Relaxed crystal structures

La2Mn2Ge2N (C2/m), relaxed in r2SCAN:
{"group": "C2/m", "cell": {"a": 11.379, "b": 4.113, "c": 7.323, "beta": 126.74}, "sites": [["La", "4i", 0.4431, 0, 0.7168], ["Mn", "4i", 0.1946, 0, 0.0769], ["Ge", "4i", 0.1559, 0, 0.6924], ["N", "2a", 0, 0, 0]]}
